Relaxed structures: P-3m1 ZrSe2(0001) on Pm-3m CsPbCl3(110)

11 cells of ZrSe2(0001) on 3 of CsPbCl3(110), with [5-4-10] along [1-11]; the film is strained by +2.1% and −4.2% in the plane and +2.2% along its normal. The learned potential PET-MAD placed the film on the substrate, for up to three pairs of terminations. DFT then relaxed up to 6 Å on each side of the interface, with the rest of the substrate held and the rest of the film rigid, and the same atoms of each slab alone.

The interface (45 Cl, 15 Cs, 15 Pb, 88 Se and 44 Zr atoms), relaxed in r2SCAN+rVV10:
207
Lattice="5.6251 7.9551 0 -11.2503 7.9551 0 0 0 56" pbc="T T F"
Cl -8.445 6.743 6.848
Cl -2.82 6.743 6.848
Cl 2.805 6.743 6.848
Pb -2.821 4.307 7.941
Pb 2.804 4.307 7.941
Pb -2.821 12.262 7.941
Cs -0.005 0.031 8.448
Cl -5.628 4.157 8.374
Cl -0.002 4.157 8.374
Cs -5.63 7.986 8.448
Cs -0.005 7.986 8.448
Cl -5.628 12.113 8.374
Cl -8.446 9.808 9.86
Cl -2.82 9.808 9.86
Cl 2.805 9.808 9.86
Cl -2.81 5.548 10.325
Cl 2.815 5.548 10.325
Cl -2.81 13.504 10.325
Cl 0 0 12.003
Cs -5.625 3.978 12.003
Cs 0 3.978 12.003
Pb -8.438 7.955 12.003
Cl -5.625 7.955 12.003
Pb -2.813 7.955 12.003
Cl 0 7.955 12.003
Pb 2.813 7.955 12.003
Cs -5.625 11.933 12.003
Cl -2.813 1.989 13.992
Cl -8.438 5.966 13.992
Cl -2.813 5.966 13.992
Cl 2.813 5.966 13.992
Cl -8.438 9.944 13.992
Cl -2.813 9.944 13.992
Cs 0 0 15.981
Cl -5.625 3.978 15.981
Pb -2.813 3.978 15.981
Cl 0 3.978 15.981
Pb 2.813 3.978 15.981
Cs -5.625 7.955 15.981
Cs 0 7.955 15.981
Cl -5.625 11.933 15.981
Pb -2.813 11.933 15.981
Cl -2.813 1.989 17.969
Cl -8.438 5.966 17.969
Cl -2.813 5.966 17.969
Cl 2.813 5.966 17.969
Cl -8.438 9.944 17.969
Cl -2.813 9.944 17.969
Cl 0 0 19.958
Cs -5.625 3.978 19.958
Cs 0 3.978 19.958
Pb -8.438 7.955 19.958
Cl -5.625 7.955 19.958
Pb -2.813 7.955 19.958
Cl 0 7.955 19.958
Pb 2.813 7.955 19.958
Cs -5.625 11.933 19.958
Cl -2.815 5.439 21.401
Cl 2.83 5.431 21.441
Cl -2.834 13.43 21.463
Cl -2.811 2.013 21.977
Cl -8.405 9.928 22.041
Cl -2.832 10.005 22.004
Cs -0.052 0.439 23.488
Cl 0.004 4.097 23.54
Cs -5.561 8.47 23.54
Cs 0.002 8.715 23.525
Cl -5.614 4.408 23.614
Cl -5.625 12.287 23.645
Pb -2.778 4.398 23.851
Pb 2.789 4.383 23.885
Pb -2.812 12.424 23.921
Cl -2.646 6.973 24.525
Cl 2.653 6.985 24.548
Cl -8.423 7.061 24.594
Se 0.392 3.078 27.306
Se -3.191 4.527 27.334
Se 3.477 5.244 27.345
Se -0.117 6.691 27.307
Se -10.361 7.408 27.346
Se 2.964 8.869 27.329
Se -7.274 9.585 27.313
Se -0.639 10.323 27.311
Se -4.208 11.76 27.328
Se -6.761 5.967 27.351
Se -3.716 8.155 27.365
Zr -1.794 2.859 28.92
Zr -5.38 4.305 28.928
Zr 1.275 5.03 28.893
Zr -2.299 6.485 28.908
Zr 4.337 7.199 28.928
Zr -5.89 7.914 28.926
Zr 0.769 8.642 28.88
Zr -9.473 9.364 28.897
Zr -2.827 10.089 28.929
Zr -6.404 11.53 28.928
Zr -3.33 13.709 28.924
Se -0.404 1.201 30.5
Se -0.913 4.814 30.488
Se -4.486 6.251 30.5
Se 2.137 6.978 30.486
Se -8.087 7.712 30.498
Se -1.413 8.428 30.486
Se -5.016 9.876 30.512
Se 1.638 10.585 30.491
Se -8.601 11.312 30.489
Se -1.943 12.038 30.508
Se -5.52 13.483 30.504
Se 0.483 3.162 33.535
Se -3.097 4.608 33.535
Se 3.551 5.331 33.535
Se -6.677 6.055 33.535
Se -0.029 6.778 33.535
Se -10.256 7.501 33.535
Se -3.608 8.224 33.535
Se 3.039 8.947 33.535
Se -7.188 9.671 33.535
Se -0.54 10.394 33.535
Se -4.12 11.84 33.535
Zr -1.713 2.938 35.125
Zr -5.293 4.384 35.125
Zr 1.355 5.107 35.125
Zr -2.224 6.553 35.125
Zr 4.424 7.277 35.125
Zr -5.804 8 35.125
Zr 0.844 8.723 35.125
Zr -9.383 9.446 35.125
Zr -2.736 10.169 35.125
Zr -6.315 11.616 35.125
Zr -3.247 13.785 35.125
Se -0.329 1.266 36.714
Se -0.841 4.882 36.714
Se -4.42 6.328 36.714
Se 2.228 7.052 36.714
Se -8 7.775 36.714
Se -1.352 8.498 36.714
Se -4.931 9.944 36.714
Se 1.716 10.668 36.714
Se -8.511 11.391 36.714
Se -1.863 12.114 36.714
Se -5.443 13.56 36.714
Se 0.483 3.162 39.862
Se -3.097 4.608 39.862
Se 3.551 5.331 39.862
Se -6.677 6.055 39.862
Se -0.029 6.778 39.862
Se -10.256 7.501 39.862
Se -3.608 8.224 39.862
Se 3.039 8.947 39.862
Se -7.188 9.671 39.862
Se -0.54 10.394 39.862
Se -4.12 11.84 39.862
Zr -1.713 2.938 41.452
Zr -5.293 4.384 41.452
Zr 1.355 5.107 41.452
Zr -2.224 6.553 41.452
Zr 4.424 7.277 41.452
Zr -5.804 8 41.452
Zr 0.844 8.723 41.452
Zr -9.383 9.446 41.452
Zr -2.736 10.169 41.452
Zr -6.315 11.616 41.452
Zr -3.247 13.785 41.452
Se -0.329 1.266 43.041
Se -0.841 4.882 43.041
Se -4.42 6.328 43.041
Se 2.228 7.052 43.041
Se -8 7.775 43.041
Se -1.352 8.498 43.041
Se -4.931 9.944 43.041
Se 1.716 10.668 43.041
Se -8.511 11.391 43.041
Se -1.863 12.114 43.041
Se -5.443 13.56 43.041
Se 0.559 3.21 46.053
Se -3.021 4.656 46.053
Se 3.627 5.379 46.053
Se -6.601 6.103 46.053
Se 0.047 6.826 46.053
Se -10.18 7.549 46.053
Se -3.532 8.272 46.053
Se 3.116 8.995 46.053
Se -7.112 9.719 46.053
Se -0.464 10.442 46.053
Se -4.044 11.888 46.053
Zr -1.626 3.001 47.629
Zr -5.206 4.447 47.629
Zr 1.442 5.17 47.629
Zr -2.138 6.617 47.629
Zr 4.51 7.34 47.629
Zr -5.717 8.063 47.629
Zr 0.931 8.786 47.629
Zr -9.297 9.51 47.629
Zr -2.649 10.233 47.629
Zr -6.229 11.679 47.629
Zr -3.16 13.849 47.629
Se -0.241 1.329 49.213
Se -3.821 2.775 49.213
Se -0.753 4.944 49.213
Se -4.332 6.391 49.213
Se 2.316 7.114 49.213
Se -7.912 7.837 49.213
Se -1.264 8.56 49.213
Se -4.844 10.007 49.213
Se -8.423 11.453 49.213
Se -1.775 12.177 49.213
Se -5.355 13.623 49.213

The strained slab of P-3m1 ZrSe2(0001) alone (88 Se and 44 Zr atoms), relaxed in r2SCAN+rVV10:
132
Lattice="5.6251 7.9551 0 -11.2503 7.9551 0 0 0 35.84" pbc="T T F"
Se 0.406 3.073 6.999
Se -3.172 4.521 7.001
Se 3.474 5.245 6.998
Se -6.754 5.965 7
Se -0.106 6.69 7.001
Se -10.334 7.414 7.001
Se -3.683 8.135 7
Se 2.963 8.86 7
Se -7.264 9.583 6.997
Se -0.617 10.306 7
Se -4.196 11.752 7.001
Zr -1.787 2.85 8.581
Zr -5.366 4.292 8.583
Zr 1.282 5.018 8.581
Zr -2.301 6.466 8.588
Zr 4.349 7.19 8.585
Zr -5.877 7.91 8.576
Zr 0.769 8.633 8.582
Zr -9.458 9.358 8.582
Zr -2.813 10.082 8.585
Zr -6.391 11.527 8.58
Zr -3.322 13.698 8.586
Se -0.394 1.192 10.158
Se -0.905 4.807 10.159
Se -4.485 6.256 10.158
Se 2.162 6.977 10.158
Se -8.062 7.702 10.158
Se -1.415 8.426 10.16
Se -4.997 9.87 10.156
Se 1.652 10.595 10.159
Se -8.575 11.317 10.157
Se -1.927 12.04 10.159
Se -5.509 13.487 10.158
Se 0.501 3.139 13.165
Se -3.079 4.585 13.165
Se 3.569 5.308 13.165
Se -6.658 6.031 13.165
Se -0.01 6.754 13.165
Se -10.238 7.478 13.165
Se -3.59 8.201 13.165
Se 3.058 8.924 13.165
Se -7.17 9.647 13.165
Se -0.522 10.37 13.165
Se -4.102 11.817 13.165
Zr -1.694 2.914 14.754
Zr -5.274 4.361 14.754
Zr 1.374 5.084 14.754
Zr -2.206 6.53 14.754
Zr 4.442 7.253 14.754
Zr -5.786 7.976 14.754
Zr 0.862 8.7 14.754
Zr -9.365 9.423 14.754
Zr -2.717 10.146 14.754
Zr -6.297 11.592 14.754
Zr -3.229 13.762 14.754
Se -0.311 1.243 16.344
Se -0.822 4.859 16.344
Se -4.402 6.305 16.344
Se 2.246 7.028 16.344
Se -7.981 7.752 16.344
Se -1.334 8.475 16.344
Se -4.913 9.921 16.344
Se 1.735 10.644 16.344
Se -8.493 11.367 16.344
Se -1.845 12.091 16.344
Se -5.425 13.537 16.344
Se 0.501 3.139 19.492
Se -3.079 4.585 19.492
Se 3.569 5.308 19.492
Se -6.658 6.031 19.492
Se -0.01 6.754 19.492
Se -10.238 7.478 19.492
Se -3.59 8.201 19.492
Se 3.058 8.924 19.492
Se -7.17 9.647 19.492
Se -0.522 10.37 19.492
Se -4.102 11.817 19.492
Zr -1.694 2.914 21.081
Zr -5.274 4.361 21.081
Zr 1.374 5.084 21.081
Zr -2.206 6.53 21.081
Zr 4.442 7.253 21.081
Zr -5.786 7.976 21.081
Zr 0.862 8.7 21.081
Zr -9.365 9.423 21.081
Zr -2.717 10.146 21.081
Zr -6.297 11.592 21.081
Zr -3.229 13.762 21.081
Se -0.311 1.243 22.671
Se -0.822 4.859 22.671
Se -4.402 6.305 22.671
Se 2.246 7.028 22.671
Se -7.981 7.752 22.671
Se -1.334 8.475 22.671
Se -4.913 9.921 22.671
Se 1.735 10.644 22.671
Se -8.493 11.367 22.671
Se -1.845 12.091 22.671
Se -5.425 13.537 22.671
Se 0.577 3.187 25.683
Se -3.003 4.633 25.683
Se 3.645 5.356 25.683
Se -6.582 6.079 25.683
Se 0.066 6.803 25.683
Se -10.162 7.526 25.683
Se -3.514 8.249 25.683
Se 3.134 8.972 25.683
Se -7.094 9.695 25.683
Se -0.446 10.418 25.683
Se -4.025 11.865 25.683
Zr -1.608 2.978 27.259
Zr -5.188 4.424 27.259
Zr 1.46 5.147 27.259
Zr -2.119 6.594 27.259
Zr 4.529 7.317 27.259
Zr -5.699 8.04 27.259
Zr 0.949 8.763 27.259
Zr -9.279 9.486 27.259
Zr -2.631 10.209 27.259
Zr -6.21 11.656 27.259
Zr -3.142 13.825 27.259
Se -0.223 1.305 28.843
Se -3.803 2.752 28.843
Se -0.734 4.921 28.843
Se -4.314 6.368 28.843
Se 2.334 7.091 28.843
Se -7.894 7.814 28.843
Se -1.246 8.537 28.843
Se -4.825 9.984 28.843
Se -8.405 11.43 28.843
Se -1.757 12.153 28.843
Se -5.337 13.6 28.843
